Relaxed structures: Si0.125Ge0.875/Si0.875Ge0.125 on Si0.375Ge0.625(001)

Each layer is strained to the substrate's lattice, and an alloy is one quasirandom cell.

A superlattice of the two layers (Ge46Si50), relaxed in r2SCAN:
96
Lattice="7.8743 0 0 0 7.8743 0 0 0 33.0884" pbc="T T T"
Si 0.025 0.007 0.704
Ge 0 3.929 0.675
Ge 3.938 3.966 0.685
Ge 3.911 7.845 0.715
Si 1.943 0.001 2.091
Ge 5.933 0 2.093
Ge 1.968 3.936 2.109
Ge 5.906 3.937 2.112
Ge 1.993 1.937 3.514
Ge 5.88 1.964 3.538
Ge 1.955 5.936 3.502
Ge 5.918 5.91 3.529
Ge 0.005 1.965 4.936
Si 3.932 1.961 4.931
Ge 3.931 5.914 4.93
Ge 0.006 5.91 4.962
Ge 3.937 0.029 6.341
Ge 3.933 3.91 6.335
Ge 0.001 0.011 6.379
Ge 0.005 3.927 6.373
Ge 1.979 0.011 7.789
Ge 5.895 0.011 7.788
Ge 1.975 3.926 7.794
Ge 5.9 3.927 7.794
Ge 1.994 1.965 9.238
Ge 5.881 1.961 9.244
Ge 1.97 5.91 9.206
Ge 5.906 5.914 9.212
Si 3.934 1.964 10.633
Ge 3.934 5.911 10.633
Ge 0.005 1.938 10.655
Ge 0.005 5.937 10.656
Ge 3.91 0.03 12.044
Ge 3.936 3.908 12.022
Si 0.027 0.006 12.072
Ge 0 3.931 12.054
Si 1.952 0.01 13.44
Ge 5.925 0.011 13.437
Ge 1.978 3.926 13.467
Ge 5.896 3.926 13.466
Ge 1.972 5.939 14.84
Ge 1.99 1.933 14.879
Ge 5.883 1.96 14.902
Ge 5.9 5.914 14.861
Ge 0.004 1.962 16.307
Si 3.932 1.956 16.295
Ge 0.003 5.912 16.281
Ge 3.933 5.919 16.293
Si 3.933 3.912 17.635
Si 3.937 0.026 17.663
Si 0.003 3.946 17.658
Si 7.873 7.865 17.675
Si 5.905 -0.001 18.997
Si 1.971 3.939 18.975
Si 5.903 3.937 18.979
Si 1.968 7.872 18.993
Si 1.942 1.976 20.299
Si 5.929 1.972 20.316
Si 1.976 5.898 20.323
Si 5.897 5.902 20.329
Si 0.009 1.974 21.66
Ge 3.926 1.974 21.662
Si 0.004 5.899 21.651
Si 3.933 5.899 21.674
Si 0.005 3.941 23
Si 3.932 3.956 23.033
Si 0.029 7.87 22.977
Si 3.908 7.854 23.009
Ge 5.913 0.018 24.334
Si 5.913 3.921 24.335
Si 1.961 3.945 24.357
Si 1.961 7.866 24.356
Si 1.944 1.971 25.678
Si 5.93 1.995 25.697
Si 1.965 5.903 25.707
Ge 5.909 5.878 25.728
Si 0.004 1.975 27.043
Ge 3.933 1.977 27.049
Si 0.029 5.9 27.066
Si 3.908 5.899 27.074
Si 0.004 0 28.375
Si 0.008 3.938 28.391
Si 3.929 3.959 28.432
Si 3.933 7.854 28.407
Si 1.953 3.94 29.748
Si 5.921 3.946 29.74
Si 1.959 7.872 29.724
Si 5.916 7.866 29.715
Si 5.937 1.956 31.046
Si 1.939 1.96 31.051
Si 1.955 5.914 31.075
Si 5.92 5.918 31.079
Si 0.002 1.935 32.41
Ge 3.936 1.96 32.385
Si 0.004 5.938 32.431
Si 3.934 5.915 32.386
